Relaxed structures from a DFT study of these cases:
- the reaction [C2H3O2]* + Mo(C6H6)2 → [C2H3O2]Mo(C6H6)* + C6H6 at a full inhibitor layer of acetic acid (bound by AcOH + OH* → C2H3O2* + H2O; 5.4 per nm²) on amorphous Al2O3 with 7.2 OH per nm²
- the reaction Mo(C6H6)2 → Mo(C6H6)* + C6H6 at a full inhibitor layer of acetic acid (bound by AcOH + OH* → C2H3O2* + H2O; 5.4 per nm²) on amorphous Al2O3 with 7.2 OH per nm²
- Mo(C6H6)2 adsorbed on a full inhibitor layer of acetic acid (bound by AcOH + OH* → C2H3O2* + H2O; 5.4 per nm²), less one molecule per cell, on amorphous Al2O3 with 7.2 OH per nm²
- the reaction Mo(C6H6)2 → Mo(C6H6)* + C6H6 at a full inhibitor layer of acetic acid (bound by AcOH + OH* → C2H3O2* + H2O; 5.4 per nm²), less one molecule per cell, on amorphous Al2O3 with 7.2 OH per nm²
- the reaction [C2H3O2]* + Mo(C6H6)2 → [C2H3O2]Mo(C6H6)* + C6H6 at a full inhibitor layer of acetic acid (bound by AcOH + OH* → C2H3O2* + H2O; 5.4 per nm²), less one molecule per cell, on amorphous Al2O3 with 7.2 OH per nm²

They can include metastable forms and reference structures, such as a clean host or a free molecule. Learned potentials proposed many of the starting structures, and made any amorphous part.

A slab (Al36C18H32MoO67), relaxed in r2SCAN+rVV10 with the first 52 atoms held:
154
Lattice="10.3634 0 0 -0.0736 10.699 0 0 0 32.5" pbc="T T F"
H 0.559 4.656 6
H 9.607 0.713 6.199
H 5.632 10.403 6.731
O 0.467 5.129 6.829
O 9.748 10.666 6.761
H 9.216 6.821 7.071
O 5.081 10.394 7.52
H 5.85 3.325 7.611
H 1.074 0.032 7.696
O 8.667 6.339 7.703
O 9.895 2.857 7.856
O 7.309 9.059 7.923
O 7.394 1.112 8.008
O 5.21 2.731 8.013
O 2.407 3.369 8.13
Al 9.449 4.684 8.081
Al 1.776 5.05 8.104
O 2.843 6.349 8.106
Al 8.641 10.293 8.097
O 1.708 0.529 8.281
Al 1.059 2.227 8.485
Al 5.694 1.061 8.626
O 7.882 4.029 8.639
O 9.609 8.793 8.656
Al 8.473 2.212 8.85
Al 5.698 9.097 8.78
Al 8.071 7.672 8.858
O 3.776 9.044 9.201
Al 3.864 3.176 9.336
O 0.419 4.942 9.326
O 9.387 0.712 9.424
Al 3.141 7.388 9.432
O 4.031 1.361 9.509
O 6.329 7.542 9.528
Al 2.936 10.63 9.5
O 5.972 10.427 9.972
Al 6.879 4.149 10.114
O 0.801 2.328 10.245
O 5.134 4.168 10.174
Al 10.305 8.272 10.16
O 1.593 7.613 10.329
O 9.011 7.104 10.36
O 7.605 2.534 10.503
O 2.728 4.054 10.619
Al 0.226 0.58 10.739
O 4.096 6.629 10.674
Al 0.954 4.024 10.781
O 1.936 10.629 10.955
O 7.274 5.504 11.122
Al 5.875 6.843 11.183
O 9.971 9.604 11.252
Al 4.009 4.947 11.604
Al 5.917 10.138 11.621
Al 8.883 5.929 11.705
O 10.017 4.548 11.918
Al 8.079 1.908 12.084
Al 2.012 7.321 12.115
O 6.407 8.469 12.124
O 9.74 1.297 12.217
O 6.921 0.642 12.519
O 2.424 5.657 12.541
O 4.47 10.612 12.539
O 5.309 5.901 12.619
O 0.343 7.503 12.746
Al 2.589 10.476 12.677
O 4.38 3.644 12.921
Al 10.109 9.163 12.919
O 2.926 8.59 13.037
O 7.684 3.275 13.143
O 2.341 1.504 13.287
O 8.571 6.017 13.483
O 0.917 10.273 13.526
Al 0.445 1.296 13.695
Al 6.023 3.527 13.682
Al 9.392 4.334 13.844
Al 6.981 8.518 13.837
Al 5.664 0.441 13.906
O 8.766 8.656 13.953
Al 3.54 2.497 14.09
O 0.1 2.942 14.242
Al 2.113 5.332 14.258
Al 5.115 6.093 14.323
O 5.324 2.044 14.455
Al 9.788 6.994 14.46
O 0.409 5.483 14.596
O 5.553 7.777 14.635
Al 3.738 8.312 14.646
O 6.79 10.079 14.7
O 3.442 6.441 14.786
O 2.687 3.799 15.01
O 6.017 4.761 15.017
O 4.179 10.222 14.998
O 9.531 0.893 15.127
O 0.827 7.981 15.278
O 8.551 3.904 15.567
Al 8.255 10.444 15.626
H 2.037 3.475 15.685
O 3.271 1.316 15.844
Al 9.689 2.556 15.876
C 3.835 0.239 16.038
O 8.903 7.102 16.122
C 1.669 7.809 16.189
O 2.743 8.519 16.157
Al 7.091 4.37 16.408
O 8.988 9.29 16.697
O 0.823 2.895 16.81
O 7.386 0.562 16.977
C 9.088 8.043 17.019
H 0.746 6.102 17.142
H 2.522 6.173 17.173
C 1.601 6.759 17.242
O 5.991 3.263 17.307
H 8.154 6.087 17.273
H 4.518 9.47 17.414
C 4.149 10.489 17.401
O 8.801 2.177 17.524
H 3.553 2.478 17.649
H 5.031 0.463 17.695
O 7.435 5.551 17.655
C 7.884 1.367 17.823
C 0.908 2.945 18.141
H 3.321 10.614 18.096
H 0.758 0.774 18.175
H 1.619 7.22 18.231
C 5.249 3.609 18.325
C 9.239 7.722 18.424
C 3.983 2.872 18.565
H 9.846 6.841 18.607
O 1.015 3.989 18.745
C 0.921 1.611 18.852
H 8.25 7.42 18.924
H 9.609 8.579 18.982
H 3.287 3.526 19.084
C 7.412 1.325 19.234
H 4.205 2.036 19.237
O 5.555 4.476 19.159
H 6.446 0.833 19.317
H 1.878 1.495 19.362
H 0.154 1.622 19.627
H 7.392 2.333 19.653
H 8.136 0.739 19.808
Mo 7.261 5.47 19.873
H 10.242 5.573 20.412
H 9.145 3.366 20.761
C 9.255 5.538 20.855
C 8.627 4.269 21.058
H 9.029 7.677 21.061
C 8.578 6.712 21.254
C 7.35 4.213 21.691
C 7.24 6.658 21.736
H 6.84 3.259 21.777
H 6.694 7.572 21.93
C 6.631 5.399 21.99
H 5.616 5.345 22.361

A slab (Al36C18H32MoO67), relaxed in r2SCAN+rVV10 with the first 52 atoms held:
154
Lattice="10.3634 0 0 -0.0736 10.699 0 0 0 32.5" pbc="T T F"
H 0.559 4.656 6
H 9.607 0.713 6.199
H 5.632 10.403 6.731
O 0.467 5.129 6.829
O 9.748 10.666 6.761
H 9.216 6.821 7.071
O 5.081 10.394 7.52
H 5.85 3.325 7.611
H 1.074 0.032 7.696
O 8.667 6.339 7.703
O 9.895 2.857 7.856
O 7.309 9.059 7.923
O 7.394 1.112 8.008
O 5.21 2.731 8.013
O 2.407 3.369 8.13
Al 9.449 4.684 8.081
Al 1.776 5.05 8.104
O 2.843 6.349 8.106
Al 8.641 10.293 8.097
O 1.708 0.529 8.281
Al 1.059 2.227 8.485
Al 5.694 1.061 8.626
O 7.882 4.029 8.639
O 9.609 8.793 8.656
Al 8.473 2.212 8.85
Al 5.698 9.097 8.78
Al 8.071 7.672 8.858
O 3.776 9.044 9.201
Al 3.864 3.176 9.336
O 0.419 4.942 9.326
O 9.387 0.712 9.424
Al 3.141 7.388 9.432
O 4.031 1.361 9.509
O 6.329 7.542 9.528
Al 2.936 10.63 9.5
O 5.972 10.427 9.972
Al 6.879 4.149 10.114
O 0.801 2.328 10.245
O 5.134 4.168 10.174
Al 10.305 8.272 10.16
O 1.593 7.613 10.329
O 9.011 7.104 10.36
O 7.605 2.534 10.503
O 2.728 4.054 10.619
Al 0.226 0.58 10.739
O 4.096 6.629 10.674
Al 0.954 4.024 10.781
O 1.936 10.629 10.955
O 7.274 5.504 11.122
Al 5.875 6.843 11.183
O 9.971 9.604 11.252
Al 4.009 4.947 11.604
Al 5.893 10.149 11.628
Al 8.892 5.905 11.67
O 10.039 4.526 11.906
Al 8.071 1.898 12.089
Al 2.002 7.332 12.117
O 6.39 8.495 12.139
O 9.735 1.283 12.234
O 6.91 0.638 12.53
O 2.446 5.68 12.558
O 5.288 5.939 12.611
O 4.462 10.623 12.582
Al 2.578 10.48 12.685
O 0.338 7.505 12.752
O 4.424 3.655 12.917
Al 10.074 9.151 12.931
O 2.901 8.611 13.043
O 7.701 3.254 13.157
O 2.354 1.486 13.317
O 8.589 5.931 13.412
O 0.892 10.256 13.546
Al 0.445 1.271 13.719
Al 6.059 3.562 13.723
Al 9.484 4.312 13.78
Al 5.658 0.483 13.933
Al 6.943 8.606 13.868
O 8.717 8.586 13.931
Al 3.551 2.525 14.088
O 0.151 2.918 14.233
Al 2.126 5.385 14.28
Al 5.079 6.171 14.297
Al 9.686 6.961 14.426
O 5.338 2.086 14.49
O 0.427 5.531 14.593
O 5.496 7.861 14.633
Al 3.653 8.363 14.681
O 3.421 6.506 14.84
O 6.795 10.164 14.771
O 2.715 3.848 14.959
O 6.104 4.901 14.958
O 4.135 10.258 15.082
O 9.541 0.907 15.253
O 0.466 8.039 15.449
O 8.704 4 15.5
H 2.071 3.529 15.658
O 8.388 6.703 15.841
Al 8.139 10.63 15.839
O 3.302 1.423 15.879
Al 9.769 2.622 15.908
Al 7.537 5.143 16.018
C 3.788 0.315 16.097
O 2.505 8.591 16.076
C 1.364 8.064 16.325
H 8.272 7.511 16.382
O 0.975 2.987 16.718
O 8.311 9.155 16.879
O 7.306 0.967 17.018
H 4.444 6.831 17.18
H 6.089 7.454 17.451
H 4.488 9.607 17.528
C 3.952 10.55 17.494
O 8.894 2.421 17.566
O 6.879 4.978 17.628
H 0.184 7.004 17.745
C 1.145 7.507 17.68
C 7.842 1.8 17.838
C 1.515 3.066 17.918
C 5.3 6.824 17.865
H 4.6 0.634 17.994
H 1.941 6.795 17.954
H 3.001 10.454 18.017
C 5.733 5.415 18.119
C 8.805 9.317 18.106
O 2.234 4.041 18.186
H 1.122 1.016 18.392
H 1.2 8.31 18.422
O 9.463 10.296 18.401
H 8.357 7.26 18.639
O 5.021 4.68 18.825
H 4.924 7.227 18.813
C 1.258 1.972 18.895
H 6.275 2.667 18.944
C 7.153 2.038 19.131
C 8.437 8.248 19.093
H 0.321 2.173 19.42
H 7.452 8.495 19.5
H 6.817 1.093 19.557
H 2.058 1.937 19.636
H 7.803 2.568 19.821
Mo 3.208 4.891 19.875
H 9.149 8.237 19.914
H 0.723 6.512 20.232
H 2.863 7.817 20.43
C 1.573 6.082 20.75
C 2.801 6.811 20.836
H 0.57 4.195 21.148
C 1.479 4.769 21.28
C 3.923 6.238 21.503
H 4.862 6.777 21.554
C 2.63 4.159 21.853
C 3.845 4.903 21.98
H 2.588 3.131 22.195
H 4.728 4.42 22.382

A slab (Al36C22H36MoO66), relaxed in r2SCAN+rVV10 with the first 52 atoms held:
161
Lattice="10.3634 0 0 -0.0736 10.699 0 0 0 30" pbc="T T F"
H 0.559 4.656 6
H 9.607 0.713 6.199
H 5.632 10.403 6.731
O 0.467 5.129 6.829
O 9.748 10.666 6.761
H 9.216 6.821 7.071
O 5.081 10.394 7.52
H 5.85 3.325 7.611
H 1.074 0.032 7.696
O 8.667 6.339 7.703
O 9.895 2.857 7.856
O 7.309 9.059 7.923
O 7.394 1.112 8.008
O 5.21 2.731 8.013
O 2.407 3.369 8.13
Al 9.449 4.684 8.081
Al 1.776 5.05 8.104
O 2.843 6.349 8.106
Al 8.641 10.293 8.097
O 1.708 0.529 8.281
Al 1.059 2.227 8.485
Al 5.694 1.061 8.626
O 7.882 4.029 8.639
O 9.609 8.793 8.656
Al 8.473 2.212 8.85
Al 5.698 9.097 8.78
Al 8.071 7.672 8.858
O 3.776 9.044 9.201
Al 3.864 3.176 9.336
O 0.419 4.942 9.326
O 9.387 0.712 9.424
Al 3.141 7.388 9.432
O 4.031 1.361 9.509
O 6.329 7.542 9.528
Al 2.936 10.63 9.5
O 5.972 10.427 9.972
Al 6.879 4.149 10.114
O 0.801 2.328 10.245
O 5.134 4.168 10.174
Al 10.305 8.272 10.16
O 1.593 7.613 10.329
O 9.011 7.104 10.36
O 7.605 2.534 10.503
O 2.728 4.054 10.619
Al 0.226 0.58 10.739
O 4.096 6.629 10.674
Al 0.954 4.024 10.781
O 1.936 10.629 10.955
O 7.274 5.504 11.122
Al 5.875 6.843 11.183
O 9.971 9.604 11.252
Al 4.009 4.947 11.604
Al 5.891 10.175 11.634
Al 8.893 5.899 11.68
O 10.044 4.505 11.933
Al 8.072 1.862 12.105
Al 1.979 7.301 12.1
O 6.365 8.491 12.122
O 9.757 1.264 12.293
O 4.406 10.605 12.497
O 6.834 0.691 12.551
O 2.434 5.662 12.557
O 5.276 5.948 12.621
Al 2.568 10.401 12.667
O 4.53 3.636 12.802
O 0.31 7.483 12.756
Al 10.042 9.141 12.92
O 2.888 8.533 13.012
O 2.335 1.447 13.205
O 7.725 3.202 13.227
O 8.579 5.902 13.427
O 0.901 10.177 13.571
Al 3.509 2.581 13.764
Al 6.067 3.452 13.775
Al 9.474 4.289 13.811
Al 6.899 8.547 13.843
Al 0.487 1.178 13.85
O 8.679 8.588 13.91
Al 5.421 0.381 13.999
Al 2.109 5.41 14.285
Al 5.092 6.115 14.315
O 0.184 2.877 14.356
Al 9.673 6.969 14.428
O 5.109 2.036 14.504
O 0.407 5.521 14.608
H 1.532 3.331 14.676
O 2.504 3.72 14.702
O 5.493 7.789 14.656
Al 3.633 8.312 14.668
O 6.664 10.101 14.681
O 3.435 6.424 14.876
O 4.021 10.128 14.944
O 6.095 4.815 14.993
O 9.362 0.864 15.208
H 3.319 10.599 15.434
O 8.707 3.985 15.547
O 0.328 8.05 15.56
O 1.839 1 15.721
Al 7.959 10.584 15.745
O 8.322 6.731 15.789
Al 9.602 2.504 15.965
Al 7.542 5.155 16.024
O 2.443 8.543 16.036
C 1.21 8.508 16.328
H 8.298 7.473 16.421
C 1.757 1.727 16.74
O 7.013 0.968 16.8
O 8.131 9.235 16.893
O 0.721 2.428 17.004
H 3.757 1.258 17.367
H 0.117 9.876 17.522
O 8.579 2.337 17.563
C 2.894 1.831 17.704
C 7.475 1.757 17.696
O 6.899 5.091 17.678
C 0.813 9.047 17.655
H 3.158 2.885 17.825
H 0.277 4.833 17.892
H 6.43 7.564 17.919
H 5.58 9.09 17.86
H 2.134 6.565 18.04
C 7.647 9.34 18.141
H 0.269 8.285 18.228
H 1.685 9.365 18.222
C 6.388 8.554 18.371
H 5.857 2.729 18.616
H 2.567 1.49 18.688
O 8.716 5.852 18.71
C 0.886 4.934 18.785
C 7.567 5.398 18.763
C 2.035 5.804 18.807
C 6.63 2.007 18.894
O 8.147 10.062 18.973
H 6.144 1.086 19.206
H 4.074 6.071 19.423
H 6.159 8.489 19.432
C 3.181 5.464 19.542
H 7.228 2.415 19.703
H 0.029 3.237 19.848
C 0.87 3.922 19.808
H 5.916 4.668 19.92
C 6.848 5.207 20.056
Mo 0.007 6.299 20.213
H 10.105 9.308 20.244
C 3.178 4.388 20.42
H 6.641 6.19 20.486
C 1.996 3.654 20.578
H 7.508 4.7 20.762
H 2.034 8.384 20.755
C 10.224 8.422 20.852
H 4.052 4.143 21.011
H 8.09 8.121 21.043
C 1.153 7.911 21.171
H 1.958 2.846 21.301
C 9.065 7.739 21.317
C 1.294 6.735 21.956
H 2.272 6.305 22.126
C 9.195 6.555 22.092
C 0.129 6.04 22.381
H 8.318 6.012 22.418
H 0.225 5.096 22.901

A slab (Al36C22H36MoO66), relaxed in r2SCAN+rVV10 with the first 52 atoms held:
161
Lattice="10.3634 0 0 -0.0736 10.699 0 0 0 30" pbc="T T F"
H 0.559 4.656 6
H 9.607 0.713 6.199
H 5.632 10.403 6.731
O 0.467 5.129 6.829
O 9.748 10.666 6.761
H 9.216 6.821 7.071
O 5.081 10.394 7.52
H 5.85 3.325 7.611
H 1.074 0.032 7.696
O 8.667 6.339 7.703
O 9.895 2.857 7.856
O 7.309 9.059 7.923
O 7.394 1.112 8.008
O 5.21 2.731 8.013
O 2.407 3.369 8.13
Al 9.449 4.684 8.081
Al 1.776 5.05 8.104
O 2.843 6.349 8.106
Al 8.641 10.293 8.097
O 1.708 0.529 8.281
Al 1.059 2.227 8.485
Al 5.694 1.061 8.626
O 7.882 4.029 8.639
O 9.609 8.793 8.656
Al 8.473 2.212 8.85
Al 5.698 9.097 8.78
Al 8.071 7.672 8.858
O 3.776 9.044 9.201
Al 3.864 3.176 9.336
O 0.419 4.942 9.326
O 9.387 0.712 9.424
Al 3.141 7.388 9.432
O 4.031 1.361 9.509
O 6.329 7.542 9.528
Al 2.936 10.63 9.5
O 5.972 10.427 9.972
Al 6.879 4.149 10.114
O 0.801 2.328 10.245
O 5.134 4.168 10.174
Al 10.305 8.272 10.16
O 1.593 7.613 10.329
O 9.011 7.104 10.36
O 7.605 2.534 10.503
O 2.728 4.054 10.619
Al 0.226 0.58 10.739
O 4.096 6.629 10.674
Al 0.954 4.024 10.781
O 1.936 10.629 10.955
O 7.274 5.504 11.122
Al 5.875 6.843 11.183
O 9.971 9.604 11.252
Al 4.009 4.947 11.604
Al 5.894 10.167 11.63
Al 8.892 5.908 11.699
O 10.04 4.507 11.935
Al 8.072 1.858 12.098
Al 1.974 7.296 12.099
O 6.37 8.494 12.132
O 9.757 1.267 12.288
O 6.835 0.684 12.55
O 4.402 10.597 12.482
O 2.436 5.66 12.554
O 5.273 5.952 12.623
Al 2.564 10.388 12.661
O 4.545 3.626 12.773
O 0.303 7.464 12.75
Al 10.036 9.118 12.922
O 2.883 8.527 13.018
O 2.335 1.438 13.182
O 7.73 3.194 13.221
O 8.569 5.891 13.455
O 0.894 10.166 13.566
Al 3.508 2.581 13.725
Al 0.491 1.173 13.831
Al 6.069 3.447 13.76
Al 9.471 4.274 13.814
Al 6.905 8.563 13.856
O 8.677 8.555 13.922
Al 5.405 0.381 13.979
O 0.226 2.882 14.342
Al 2.113 5.413 14.283
Al 5.109 6.117 14.318
O 5.097 2.033 14.483
Al 9.663 6.945 14.475
H 1.527 3.331 14.623
O 0.41 5.499 14.609
O 2.519 3.719 14.671
O 5.509 7.792 14.67
Al 3.631 8.305 14.676
O 6.656 10.125 14.695
O 3.446 6.426 14.868
O 4.021 10.125 14.932
O 6.106 4.803 14.973
O 9.397 0.891 15.194
H 3.312 10.595 15.413
O 8.707 3.909 15.554
O 0.357 8.014 15.573
Al 7.986 0.04 15.725
O 1.855 0.998 15.678
O 8.398 6.634 15.888
Al 9.697 2.507 15.979
Al 7.537 5.075 16.053
O 2.454 8.561 16.055
C 1.216 8.539 16.322
O 6.99 1.241 16.688
C 1.867 1.765 16.669
H 8.567 7.071 16.746
H 3.983 1.798 16.903
O 8.198 9.52 16.947
O 0.867 2.502 16.979
H 2.82 4.679 17.129
H 0.374 10.205 17.255
C 3.089 1.819 17.531
H 5.698 9.988 17.46
O 8.758 2.197 17.616
O 6.761 5.043 17.644
C 0.78 9.239 17.565
C 7.563 1.83 17.674
H 5.462 8.241 17.67
H 0.444 5.137 17.773
C 7.501 8.793 17.778
C 2.598 5.391 17.916
C 6.043 9.108 17.996
H -0.023 8.697 18.055
H 3.108 0.919 18.156
H 3.081 2.699 18.172
H 1.626 9.387 18.231
C 1.254 5.659 18.262
H 4.68 5.839 18.299
O 8.019 7.84 18.348
C 3.657 6.048 18.586
H 5.915 2.697 18.664
O 8.711 4.933 18.716
C 7.507 5.101 18.745
C 6.759 2.047 18.909
H 5.861 9.216 19.067
H 6.346 1.093 19.242
C 0.964 6.579 19.298
H 10.295 6.752 19.574
C 3.368 6.973 19.618
H 7.363 2.499 19.69
H 1.461 2.104 19.767
H 5.78 4.887 20.031
C 6.748 5.39 20.005
H 6.559 6.466 20.024
C 2.022 7.24 19.975
H 4.174 7.469 20.147
Mo 2.331 5.013 20.177
H 3.896 2.342 20.362
C 1.779 2.823 20.513
C 3.151 2.972 20.838
H 10.133 3.567 20.846
H 1.8 7.938 20.775
H 7.355 5.131 20.87
C 0.81 3.64 21.142
C 3.556 3.939 21.792
H 4.605 4.056 22.04
C 1.213 4.602 22.1
C 2.585 4.753 22.424
H 0.476 5.25 22.558
H 2.892 5.507 23.139

A slab (Al36C22H36MoO66), relaxed in r2SCAN+rVV10 with the first 52 atoms held:
161
Lattice="10.3634 0 0 -0.0736 10.699 0 0 0 30" pbc="T T F"
H 0.559 4.656 6
H 9.607 0.713 6.199
H 5.632 10.403 6.731
O 0.467 5.129 6.829
O 9.748 10.666 6.761
H 9.216 6.821 7.071
O 5.081 10.394 7.52
H 5.85 3.325 7.611
H 1.074 0.032 7.696
O 8.667 6.339 7.703
O 9.895 2.857 7.856
O 7.309 9.059 7.923
O 7.394 1.112 8.008
O 5.21 2.731 8.013
O 2.407 3.369 8.13
Al 9.449 4.684 8.081
Al 1.776 5.05 8.104
O 2.843 6.349 8.106
Al 8.641 10.293 8.097
O 1.708 0.529 8.281
Al 1.059 2.227 8.485
Al 5.694 1.061 8.626
O 7.882 4.029 8.639
O 9.609 8.793 8.656
Al 8.473 2.212 8.85
Al 5.698 9.097 8.78
Al 8.071 7.672 8.858
O 3.776 9.044 9.201
Al 3.864 3.176 9.336
O 0.419 4.942 9.326
O 9.387 0.712 9.424
Al 3.141 7.388 9.432
O 4.031 1.361 9.509
O 6.329 7.542 9.528
Al 2.936 10.63 9.5
O 5.972 10.427 9.972
Al 6.879 4.149 10.114
O 0.801 2.328 10.245
O 5.134 4.168 10.174
Al 10.305 8.272 10.16
O 1.593 7.613 10.329
O 9.011 7.104 10.36
O 7.605 2.534 10.503
O 2.728 4.054 10.619
Al 0.226 0.58 10.739
O 4.096 6.629 10.674
Al 0.954 4.024 10.781
O 1.936 10.629 10.955
O 7.274 5.504 11.122
Al 5.875 6.843 11.183
O 9.971 9.604 11.252
Al 4.009 4.947 11.604
Al 5.894 10.167 11.635
Al 8.892 5.906 11.685
O 10.042 4.508 11.932
Al 8.07 1.857 12.103
Al 1.974 7.298 12.101
O 6.369 8.488 12.134
O 9.757 1.267 12.291
O 4.405 10.594 12.497
O 6.833 0.685 12.555
O 2.435 5.659 12.556
O 5.275 5.944 12.622
O 0.299 7.471 12.744
Al 2.565 10.393 12.666
O 4.532 3.63 12.79
Al 10.039 9.133 12.917
O 2.88 8.525 13.025
O 2.338 1.439 13.201
O 7.719 3.199 13.221
O 8.567 5.897 13.433
O 0.898 10.17 13.563
Al 3.506 2.58 13.75
Al 6.061 3.445 13.766
Al 9.479 4.286 13.801
Al 0.487 1.171 13.852
Al 6.904 8.551 13.864
O 8.683 8.582 13.91
Al 5.416 0.375 13.998
O 0.205 2.884 14.346
Al 2.105 5.406 14.282
Al 5.084 6.117 14.313
Al 9.665 6.965 14.434
O 5.101 2.033 14.499
O 0.402 5.509 14.597
H 1.521 3.326 14.652
O 2.507 3.715 14.697
O 5.489 7.787 14.662
Al 3.623 8.31 14.687
O 6.66 10.107 14.701
O 3.428 6.421 14.881
O 4.013 10.126 14.947
O 6.079 4.806 14.994
O 9.361 0.892 15.183
H 3.301 10.588 15.428
O 8.705 3.959 15.534
O 0.389 7.999 15.537
O 1.77 0.967 15.683
Al 7.953 10.636 15.748
O 8.336 6.714 15.786
Al 9.627 2.509 15.958
Al 7.542 5.136 15.988
O 2.466 8.543 16.092
C 1.232 8.423 16.365
C 1.738 1.668 16.721
H 8.524 7.11 16.659
O 7.007 1.068 16.775
O 8.236 9.401 16.949
O 0.768 2.459 16.996
H 3.819 1.523 17.17
H 2.824 4.48 17.371
H 6.24 7.875 17.421
O 8.644 2.324 17.582
H 0.317 9.84 17.618
C 2.864 1.581 17.698
C 7.508 1.8 17.697
O 7.027 5.11 17.692
C 0.789 8.86 17.719
H 5.529 9.435 17.776
H 0.025 8.194 18.113
C 6.272 8.707 18.123
C 7.613 9.392 18.13
C 2.65 5.168 18.191
H 2.746 0.655 18.27
H 0.527 4.739 18.312
H 4.72 5.791 18.31
H 2.851 2.427 18.383
H 1.638 8.92 18.395
O 8.523 6.588 18.472
H 6.043 2.914 18.721
C 1.344 5.327 18.712
C 7.628 5.773 18.663
C 3.726 5.916 18.724
C 6.685 2.048 18.913
H 6.064 1.181 19.125
H 6.005 8.389 19.127
O 8.066 9.941 19.11
H 7.329 2.268 19.76
C 1.114 6.235 19.772
C 3.496 6.823 19.787
C 7.141 5.457 20.045
H 6.069 5.256 20.059
H 0.112 6.362 20.162
H 4.317 7.386 20.215
H 3.936 1.933 20.257
C 2.189 6.984 20.31
H 7.652 4.552 20.385
H 1.445 1.998 20.542
Mo 2.72 4.793 20.476
H 7.399 6.27 20.72
C 3.483 2.663 20.916
C 2.077 2.69 21.086
H 2.012 7.672 21.129
H 5.38 3.543 21.484
C 4.305 3.577 21.614
C 1.498 3.625 21.98
H 0.423 3.653 22.114
C 3.727 4.518 22.499
C 2.323 4.534 22.688
H 4.354 5.222 23.033
H 1.876 5.258 23.359

A slab (Al36C10H24O66), relaxed in r2SCAN+rVV10 with the first 52 atoms held:
136
Lattice="10.3634 0 0 -0.0736 10.699 0 0 0 27.5" pbc="T T F"
H 0.559 4.656 6
H 9.607 0.713 6.199
H 5.632 10.403 6.731
O 0.467 5.129 6.829
O 9.748 10.666 6.761
H 9.216 6.821 7.071
O 5.081 10.394 7.52
H 5.85 3.325 7.611
H 1.074 0.032 7.696
O 8.667 6.339 7.703
O 9.895 2.857 7.856
O 7.309 9.059 7.923
O 7.394 1.112 8.008
O 5.21 2.731 8.013
O 2.407 3.369 8.13
Al 9.449 4.684 8.081
Al 1.776 5.05 8.104
O 2.843 6.349 8.106
Al 8.641 10.293 8.097
O 1.708 0.529 8.281
Al 1.059 2.227 8.485
Al 5.694 1.061 8.626
O 7.882 4.029 8.639
O 9.609 8.793 8.656
Al 8.473 2.212 8.85
Al 5.698 9.097 8.78
Al 8.071 7.672 8.858
O 3.776 9.044 9.201
Al 3.864 3.176 9.336
O 0.419 4.942 9.326
O 9.387 0.712 9.424
Al 3.141 7.388 9.432
O 4.031 1.361 9.509
O 6.329 7.542 9.528
Al 2.936 10.63 9.5
O 5.972 10.427 9.972
Al 6.879 4.149 10.114
O 0.801 2.328 10.245
O 5.134 4.168 10.174
Al 10.305 8.272 10.16
O 1.593 7.613 10.329
O 9.011 7.104 10.36
O 7.605 2.534 10.503
O 2.728 4.054 10.619
Al 0.226 0.58 10.739
O 4.096 6.629 10.674
Al 0.954 4.024 10.781
O 1.936 10.629 10.955
O 7.274 5.504 11.122
Al 5.875 6.843 11.183
O 9.971 9.604 11.252
Al 4.009 4.947 11.604
Al 5.892 10.165 11.633
Al 8.893 5.912 11.695
O 10.037 4.506 11.931
Al 8.063 1.855 12.096
Al 1.968 7.294 12.099
O 6.373 8.491 12.135
O 9.751 1.271 12.281
O 2.435 5.658 12.549
O 4.402 10.586 12.496
O 6.836 0.675 12.556
O 5.271 5.953 12.625
O 0.286 7.455 12.723
Al 2.559 10.389 12.668
O 4.541 3.628 12.783
Al 10.039 9.115 12.921
O 2.869 8.524 13.03
O 2.338 1.431 13.21
O 7.72 3.195 13.208
O 8.561 5.889 13.448
O 0.888 10.173 13.558
Al 3.512 2.579 13.741
Al 0.475 1.174 13.82
Al 6.069 3.451 13.769
Al 9.472 4.27 13.798
Al 6.907 8.56 13.861
O 8.684 8.56 13.928
Al 5.403 0.373 13.995
O 0.238 2.883 14.333
Al 2.112 5.4 14.273
Al 5.101 6.118 14.321
O 5.102 2.031 14.491
Al 9.659 6.939 14.455
H 1.533 3.324 14.631
O 0.407 5.495 14.592
O 2.523 3.717 14.683
O 5.498 7.795 14.667
Al 3.624 8.314 14.686
O 6.66 10.118 14.71
O 3.434 6.423 14.874
O 6.106 4.811 14.987
O 4.003 10.127 14.95
O 9.406 0.905 15.183
H 3.3 10.608 15.437
O 8.706 3.91 15.512
O 0.465 7.981 15.465
Al 8.01 0.038 15.722
O 1.877 0.983 15.772
O 8.379 6.668 15.865
Al 9.702 2.526 15.97
Al 7.562 5.081 16.043
O 2.504 8.496 16.145
C 1.293 8.2 16.385
O 7.003 1.242 16.672
C 1.843 1.766 16.747
H 8.569 7.072 16.732
O 0.848 2.534 16.99
O 8.252 9.547 16.973
H 3.917 2.045 17.097
H 5.493 8.298 17.39
H 5.714 10.052 17.392
O 8.744 2.243 17.603
C 3.016 1.83 17.678
C 7.562 1.836 17.661
O 6.913 4.982 17.691
C 0.858 8.124 17.807
C 7.495 8.83 17.772
C 6.019 9.126 17.871
H 0.464 7.124 18.009
H 0.022 8.807 17.963
H 3.155 0.849 18.137
H 2.871 2.584 18.447
O 9.027 5.152 18.377
O 7.975 7.898 18.399
H 1.681 8.35 18.479
C 7.837 5.122 18.638
H 5.948 2.711 18.684
C 6.76 2.016 18.903
H 5.729 9.116 18.922
H 6.314 1.064 19.19
H 7.375 2.413 19.704
C 7.301 5.272 20.031
H 6.32 4.816 20.146
H 7.207 6.344 20.21
H 8.011 4.867 20.75
